Relaxed surfaces of GeO2 (Pbcn)

Miller indices refer to the conventional cell with roughly a = 4.3 Å, b = 5.3 Å, c = 4.8 Å. A slab's termination, or an adsorbate's site, needn't be the most stable one. Unless it was free, the lattice is the bulk crystal's, which may come from another functional.

A (111) slab (16 Ge and 32 O atoms), relaxed in r2SCAN:
48
Lattice="6.4296 0 0 2.8896 6.2122 0 0 0 24.4538" pbc="T T F"
O 2.972 5.587 6.984
O 6.819 5.304 7.245
O 4.888 3.53 7.327
O 2.068 3.137 7.817
Ge 5.187 0.187 7.922
Ge 6.574 3.662 7.885
O 6.594 1.703 7.985
Ge 3.555 4.366 8.141
Ge 1.922 1.379 8.488
O 3.831 1.34 8.621
O 4.721 5.81 8.94
O 8.612 5.499 9.377
O 6.495 3.912 9.715
O 3.955 3.701 9.952
O 1.94 1.955 10.22
Ge 3.813 1.964 10.564
Ge 5.189 5.061 10.582
O 5.633 1.589 10.702
O 3.691 0.077 10.942
Ge 6.963 2.825 11.141
Ge 8.421 5.895 11.122
O 3.84 5.934 11.512
O 8.259 4.135 11.706
O 5.693 3.944 12.035
O 3.626 2.268 12.419
O 1.06 2.077 12.748
O 5.479 0.279 12.942
Ge 0.899 0.317 13.331
Ge 2.356 3.388 13.313
O 5.629 6.135 13.512
O 3.686 4.623 13.751
Ge 4.13 1.151 13.871
Ge 5.507 4.248 13.89
O 7.38 4.258 14.233
O 5.364 2.511 14.502
O 2.824 2.3 14.738
O 0.707 0.713 15.076
O 4.598 0.402 15.514
O 5.489 4.873 15.833
Ge 7.397 4.834 15.966
Ge 5.764 1.847 16.313
O 2.725 4.509 16.468
Ge 4.132 6.026 16.532
Ge 2.746 2.55 16.569
O 7.251 3.075 16.637
O 4.431 2.683 17.127
O 2.501 0.908 17.209
O 6.347 0.625 17.469

A (230) slab (32 Ge and 64 O atoms), relaxed in r2SCAN:
96
Lattice="4.7708 0 0 0 16.753 0 0 0 24.9342" pbc="T T F"
O 0.704 15.894 6.863
O 2.109 7.019 7.225
O 1.505 2.068 7.279
O 2.492 4.354 7.35
O 4.226 13.145 7.37
Ge 0.551 14.423 7.743
Ge 3.285 5.845 7.848
Ge 1.43 0.47 7.859
O 0.186 10.418 7.999
O 4.355 7.808 8.098
O 2.965 16.428 8.132
O 0.219 5.427 8.218
Ge 1.154 3.604 8.262
Ge 3.651 9.383 8.592
O 1.988 13.834 8.649
O 2.658 11.164 8.744
O 4.358 2.909 8.762
Ge 1.131 7.17 8.757
Ge 3.533 12.701 9.012
O 1.99 8.868 9.122
O 0.437 0.407 9.375
O 4.522 14.658 9.436
O 2.65 6.219 9.523
Ge 1.125 10.557 9.575
Ge 3.581 16.318 9.806
O 1.991 3.685 9.943
O 0.366 12.265 9.887
O 2.75 1.193 10.256
O 4.367 9.626 10.258
Ge 3.617 2.859 10.366
Ge 1.268 13.909 10.464
O 0.342 7.063 10.598
O 2.039 15.597 10.618
O 2.842 13.022 10.796
O 4.397 4.53 10.913
Ge 1.202 0.555 11.135
Ge 3.56 6.174 11.111
O 0.373 2.205 11.303
O 2.001 10.451 11.322
O 4.396 16.357 11.527
O 2.746 7.863 11.628
Ge 1.197 3.88 11.706
Ge 3.553 9.529 11.895
O 1.993 5.554 11.966
O 0.391 13.82 12.06
O 2.767 2.98 12.161
O 4.392 11.243 12.295
Ge 1.158 7.246 12.355
O 0.378 8.896 12.639
Ge 3.612 12.893 12.579
O 2.004 0.406 12.774
O 4.38 6.318 12.875
Ge 1.218 10.61 13.039
O 2.778 14.585 12.968
Ge 3.574 16.259 13.228
O 2.025 12.276 13.306
O 0.374 3.782 13.407
O 4.398 1.181 13.631
O 2.77 9.688 13.612
Ge 3.569 2.831 13.799
Ge 1.211 13.965 13.823
O 0.373 15.609 14.021
O 1.928 7.117 14.138
O 2.731 4.542 14.317
O 4.429 13.076 14.337
Ge 3.503 6.23 14.47
Ge 1.154 0.527 14.568
O 2.021 2.193 14.678
O 0.404 10.513 14.677
O 4.405 7.874 15.047
O 2.78 16.454 14.991
Ge 1.19 3.821 15.128
Ge 3.646 9.582 15.359
O 2.121 13.92 15.411
O 0.249 5.481 15.498
O 4.334 2.979 15.559
O 2.781 11.271 15.812
Ge 1.238 7.438 15.922
O 0.413 0.477 16.172
O 2.113 8.975 16.19
Ge 3.64 12.969 16.177
O 2.783 6.305 16.286
Ge 1.12 10.756 16.343
O 4.552 14.712 16.716
Ge 3.617 16.535 16.672
O 1.806 3.711 16.802
O 0.416 12.331 16.836
O 4.585 9.721 16.935
Ge 3.341 2.916 17.075
Ge 1.486 14.294 17.087
Ge 4.22 5.716 17.191
O 0.545 6.994 17.564
O 2.279 15.785 17.585
O 3.265 1.318 17.655
O 2.662 13.12 17.709
O 4.067 4.245 18.071

A (201) slab (24 Ge and 48 O atoms), relaxed in r2SCAN:
72
Lattice="5.3257 0 0 0 10.47 0 0 0 25.8541" pbc="T T F"
O 2.423 1.303 6.85
O 0.126 6.209 7.084
O 0.683 9.431 7.415
Ge 3.187 2.554 7.832
O 4.556 3.71 7.916
Ge 0.608 7.765 7.852
O 3.25 9.411 7.983
O 1.891 3.663 8.12
Ge 1.924 0.12 8.184
Ge 4.589 5.481 8.548
O 1.986 7.261 8.907
O 4.577 7.357 8.965
O 0.586 1.395 9.064
O 3.256 1.357 9.174
Ge 0.88 3.199 9.482
Ge 3.366 8.609 9.556
O 0.59 5.091 9.723
O 3.279 5.182 9.86
O 1.94 9.643 10.076
O 4.697 9.716 10.238
Ge 4.527 1.065 10.434
Ge 1.817 6.322 10.498
O 4.728 2.953 10.617
O 2.069 2.999 10.88
O 3.194 7.493 11.099
O 0.577 7.526 11.214
Ge 3.522 4.15 11.436
Ge 0.81 9.392 11.47
O 0.601 0.792 11.698
O 3.281 0.816 11.861
O 2.06 5.288 12.012
O 4.724 5.37 12.157
Ge 1.849 1.963 12.432
Ge 4.47 7.212 12.429
O 4.708 9.05 12.728
O 2.015 9.127 12.881
O 3.311 3.117 12.973
O 0.618 3.194 13.126
Ge 0.856 5.033 13.425
Ge 3.477 10.281 13.422
O 0.602 6.874 13.697
O 3.265 6.956 13.842
O 2.045 0.958 13.993
O 4.724 0.982 14.156
Ge 4.516 2.852 14.384
Ge 1.804 8.094 14.418
O 4.748 4.718 14.64
O 2.131 4.751 14.755
O 3.257 9.245 14.974
O 0.597 9.292 15.237
Ge 0.799 0.71 15.42
Ge 3.508 5.922 15.356
O 0.629 2.529 15.616
O 3.385 2.602 15.778
O 2.047 7.063 15.994
O 4.736 7.153 16.131
Ge 1.959 3.635 16.298
Ge 4.445 9.046 16.372
O 2.07 0.418 16.68
O 4.74 0.379 16.79
O 0.749 4.887 16.89
O 3.34 4.983 16.947
Ge 0.737 6.763 17.306
Ge 3.402 1.654 17.67
O 3.434 8.581 17.735
O 2.076 2.833 17.871
O 0.77 8.534 17.938
Ge 4.718 4.48 18.003
Ge 2.139 9.691 18.022
O 4.643 2.813 18.439
O 5.2 6.035 18.771
O 2.902 0.472 19.004

A (211) slab (24 Ge and 48 O atoms), relaxed in r2SCAN:
72
Lattice="7.15 0 0 -0.7835 8.3119 0 0 0 24.6982" pbc="T T F"
O 5.625 0.092 6.764
O 5.523 3.467 6.795
Ge 5.63 1.747 7.351
O 2.539 7.174 7.413
O 0.001 6.236 7.488
O 2.811 2.756 7.628
Ge 6.192 4.841 7.777
O 4.524 5.581 7.883
O -0.041 1.973 8.175
Ge 3.306 4.304 8.208
Ge 4.056 7.607 8.282
O 4.471 1.123 8.648
Ge 1.327 6.898 8.68
O 1.813 4.99 8.808
O 1.792 0.415 9.01
Ge 2.96 1.834 9.345
O 6.533 4.195 9.397
O 5.641 7.861 9.448
Ge 0.19 1.214 9.748
O 3.988 3.495 9.666
O 3.008 7.06 9.81
O 1.44 2.646 10.11
O 0.473 6.3 10.301
Ge 1.026 4.442 10.419
O 5.898 2.015 10.723
Ge 5.368 3.852 10.83
O 4.969 5.669 10.888
O 3.366 1.215 11.126
Ge 6.164 7.083 11.143
O 0.695 0.404 11.37
O 2.478 4.856 11.454
Ge 3.351 6.518 11.521
O -0.175 4.096 11.798
O 4.584 7.889 11.879
Ge 4.985 1.371 12.205
O 4.463 3.25 12.308
O 1.903 7.297 12.39
Ge 2.165 0.865 12.493
O 1.783 2.658 12.82
O -0.609 6.451 12.9
Ge 3.016 4.029 13.177
O 3.888 5.691 13.244
O 6.455 1.831 13.328
O 3.784 1.02 13.572
Ge 0.203 3.465 13.555
O 1.397 4.878 13.81
Ge 0.998 6.695 13.868
O 1.252 0.22 13.975
Ge 5.341 6.106 14.279
O 5.893 4.248 14.397
O 4.926 7.901 14.589
O 3.359 3.487 14.888
Ge 6.96 1.021 14.95
O 2.378 7.052 15.032
O 0.725 2.686 15.25
O -0.166 6.352 15.301
Ge 4.19 0.401 15.353
O 5.358 1.82 15.689
O 4.554 5.557 15.891
Ge 5.04 3.649 16.019
O 2.679 1.112 16.051
Ge 2.31 2.94 16.416
O 0.041 0.262 16.523
Ge 3.06 6.243 16.49
O 1.842 4.966 16.815
Ge 0.175 5.706 16.921
O 3.556 7.791 17.071
O 6.366 4.311 17.211
Ge 1.52 0.488 17.347
O 3.827 3.373 17.285
O 1.526 2.143 17.935
O 0.844 7.081 17.903
